Relaxed point defects in MoN20In18 (Pmn21)

Each is one defect in a periodic cell, named by the atoms that it adds and removes. Nearby atoms may have rearranged, and its site needn't be the most stable one. Unless it was free, the lattice is the bulk crystal's, which may come from another functional.

One interstitial Cu atom (CuIn72Mo4N80), relaxed in r2SCAN with the lattice free:
157
Lattice="-7.0995 -0.0008 -5.7043 7.0995 -0.0008 -5.7043 0 -30.3529 17.109" pbc="T T T"
N 3.552 -1.178 -6.799
N -3.548 -1.031 -6.686
N 0.002 -6.964 -6.393
N -1.763 -3.897 -6.396
N 1.757 -3.875 -6.37
N -0.004 -0.778 -6.187
In -3.548 -4.923 -5.694
In 0 -4.932 -5.705
In 3.552 -4.911 -5.702
In -5.321 -1.866 -5.738
In -1.774 -1.866 -5.738
In 1.787 -1.824 -5.722
In 5.317 -1.824 -5.722
N -5.042 -1.878 -3.589
N -2.054 -1.878 -3.589
N 2.06 -1.848 -3.562
N 5.044 -1.848 -3.562
N 0.002 -11.068 -3.55
N -1.766 -7.986 -3.543
N 1.771 -7.985 -3.543
N -3.548 -4.934 -3.527
N 0 -4.879 -3.535
N 3.552 -4.935 -3.537
In 0.002 -13.123 -2.868
In -1.77 -10.048 -2.864
In 1.775 -10.048 -2.864
In -3.548 -6.988 -2.854
In 0.003 -6.965 -2.856
In 3.552 -6.985 -2.854
In 1.786 -3.902 -2.854
In 5.318 -3.902 -2.854
Mo -3.548 -1.028 -2.931
Mo 3.552 -0.994 -2.881
In -5.316 -3.908 -2.826
In -1.779 -3.908 -2.826
N -1.772 -16.197 -0.7
N 1.777 -16.197 -0.7
N -3.548 -13.118 -0.7
N 0.002 -13.118 -0.7
N 3.552 -13.118 -0.7
N -5.322 -10.038 -0.695
N -1.773 -10.038 -0.695
N 1.777 -10.04 -0.696
N 5.327 -10.04 -0.696
N -3.548 -6.951 -0.686
N 0.002 -6.963 -0.689
N 3.552 -6.958 -0.685
N -1.753 -3.874 -0.666
N 1.767 -3.896 -0.692
N 0.008 -0.777 -0.483
In 0.003 -17.222 -0.016
In -1.773 -14.147 -0.017
In 1.777 -14.147 -0.017
In -3.548 -11.073 -0.014
In 0.002 -11.073 -0.014
In 3.552 -11.073 -0.014
In -5.32 -7.997 -0.007
In -1.776 -7.997 -0.007
In 1.778 -8.001 -0.007
In 5.326 -8.001 -0.007
In 0.004 -4.931 -0.001
N 0.003 -23.389 2.167
N -1.771 -20.299 2.157
N 1.776 -20.301 2.156
N -3.548 -17.223 2.153
N 0.002 -17.221 2.152
N 3.552 -17.223 2.152
N -5.322 -14.143 2.152
N -1.774 -14.143 2.152
N 1.778 -14.143 2.152
N 5.326 -14.143 2.152
N -3.548 -11.061 2.155
N 0.002 -11.067 2.154
N 3.552 -11.061 2.155
N -1.767 -7.985 2.161
N 1.77 -7.985 2.161
N 0.004 -4.878 2.169
In -1.767 -22.338 2.847
In 1.774 -22.34 2.845
In -3.548 -19.268 2.839
In 0.003 -19.265 2.838
In 3.552 -19.269 2.838
In -5.322 -16.194 2.835
In -1.773 -16.194 2.835
In 1.778 -16.194 2.835
In 5.326 -16.194 2.835
In -3.548 -13.119 2.836
In 0.002 -13.122 2.836
In 3.552 -13.119 2.836
In -1.77 -10.047 2.84
In 1.774 -10.047 2.841
In 0.001 -6.964 2.848
N 0.018 -25.419 5.026
N -1.776 -22.364 5.015
N 1.782 -22.352 5.013
N -3.548 -19.277 5.007
N 0 -19.278 5.007
N 3.552 -19.272 5.006
N -1.773 -16.197 5.004
N 1.776 -16.196 5.004
N 0.002 -13.117 5.005
Mo 0.092 -29.321 5.659
In -1.751 -26.441 5.724
In 1.788 -26.442 5.715
In -3.548 -23.383 5.701
In 0.009 -23.361 5.703
In 3.552 -23.366 5.703
In -5.321 -20.298 5.692
In -1.775 -20.298 5.692
In 1.778 -20.291 5.693
In 5.325 -20.291 5.693
In -3.548 -17.221 5.688
In 0.001 -17.221 5.688
In 3.552 -17.218 5.688
In -1.773 -14.146 5.687
In 1.777 -14.146 5.687
In 0.003 -11.072 5.69
N 0.008 -29.086 7.476
N -5.303 -26.454 7.885
N -1.792 -26.454 7.885
N 1.805 -26.436 7.877
N 5.299 -26.436 7.877
N -3.548 -23.369 7.865
N 0.001 -23.388 7.872
N 3.552 -23.361 7.87
N -1.772 -20.3 7.86
N 1.775 -20.298 7.862
N 0.002 -17.22 7.856
In -1.78 -28.499 8.521
In 1.788 -28.482 8.519
In -1.769 -22.34 8.549
In 0.001 -19.265 8.543
In -3.548 -25.398 8.554
In 0.006 -25.428 8.561
In 3.552 -25.389 8.563
In 1.771 -22.337 8.551
N 1.358 -28.442 10.623
N 5.746 -28.442 10.623
N -5.36 -28.571 10.73
N -1.735 -28.571 10.73
N 3.552 -25.481 10.736
N -3.548 -25.444 10.72
N -0.013 -25.419 10.73
N -1.778 -22.351 10.717
N 1.78 -22.363 10.72
N 0.004 -19.277 10.712
Mo -0.088 -29.321 11.363
In -1.784 -26.441 11.419
In 1.755 -26.441 11.428
In -0.004 -23.36 11.407
Cu -3.548 -29.414 11.465
N -0.003 -29.086 13.18
N -3.548 -29.536 13.553
N 3.552 -29.565 13.673
In -1.783 -28.481 14.223
In 1.785 -28.498 14.226
In -0.001 -25.427 14.266
